Relaxed surfaces of NbNi2Cu2 (Cmcm)

Miller indices refer to the conventional cell with roughly a = 3.6 Å, b = 18.6 Å, c = 3.6 Å. A slab's termination, or an adsorbate's site, needn't be the most stable one. Unless it was free, the lattice is the bulk crystal's, which may come from another functional.

A (010) slab (8 Cu, 4 Nb and 8 Ni atoms), relaxed in r2SCAN:
20
Lattice="3.5791 0 0 0 3.6233 0 0 0 31.895" pbc="T T F"
Cu 0 0.906 7.416
Cu 1.79 2.717 7.429
Nb 1.79 0.906 9.335
Ni 0 2.717 9.422
Ni 0 0.906 11.23
Ni 1.79 2.717 11.227
Nb 0 2.717 13.043
Ni 1.79 0.906 13.118
Cu 0 0.906 15.032
Cu 1.79 2.717 15.04
Cu 1.79 0.906 16.855
Cu 0 2.717 16.863
Ni 1.79 2.717 18.777
Nb 0 0.906 18.852
Ni 1.79 0.906 20.668
Ni 0 2.717 20.665
Ni 0 0.906 22.472
Nb 1.79 2.717 22.56
Cu 1.79 0.906 24.466
Cu 0 2.717 24.479

A (151) slab (20 Cu, 10 Nb and 20 Ni atoms), relaxed in r2SCAN:
50
Lattice="5.0929 0 0 1.1952 11.4082 0 0 0 23.3019" pbc="T T F"
Nb 4.394 2.126 7.408
Cu 1.812 6.802 7.387
Cu 4.334 6.784 7.388
Ni 0.626 0.017 7.511
Ni 3.103 0.01 7.504
Ni 1.848 2.326 7.494
Cu 0.563 4.563 7.479
Cu 3.077 4.551 7.455
Ni 3.065 9.186 7.46
Nb 5.62 9.202 7.538
Nb 1.87 0.841 9.488
Cu 1.823 5.387 9.505
Cu 4.363 5.409 9.494
Ni 5.602 7.728 9.543
Nb 3.056 7.792 9.471
Ni 4.412 0.873 9.566
Cu 0.55 3.162 9.562
Cu 3.133 3.167 9.561
Ni 1.787 9.99 9.588
Ni 4.344 9.985 9.585
Cu 1.837 3.956 11.608
Cu 4.381 3.965 11.611
Ni 3.094 6.26 11.61
Nb 5.643 6.322 11.648
Ni 4.334 8.543 11.649
Cu 0.587 1.718 11.691
Cu 3.131 1.727 11.694
Ni 1.83 8.548 11.653
Ni 3.069 10.832 11.692
Nb 5.613 10.77 11.654
Cu 1.835 2.516 13.741
Cu 4.418 2.521 13.74
Ni 0.556 4.811 13.736
Ni 1.82 7.107 13.717
Ni 4.376 7.101 13.714
Cu 0.605 0.274 13.808
Cu 3.145 0.296 13.797
Nb 3.098 4.843 13.813
Nb 3.108 9.299 13.831
Ni 5.654 9.363 13.759
Cu 1.891 1.132 15.847
Cu 4.405 1.12 15.823
Ni 3.12 3.357 15.808
Ni 1.865 5.673 15.798
Ni 4.342 5.666 15.791
Ni 3.098 7.905 15.842
Nb 5.637 7.889 15.764
Nb 0.574 3.558 15.894
Cu 1.829 10.307 15.914
Cu 4.351 10.29 15.915
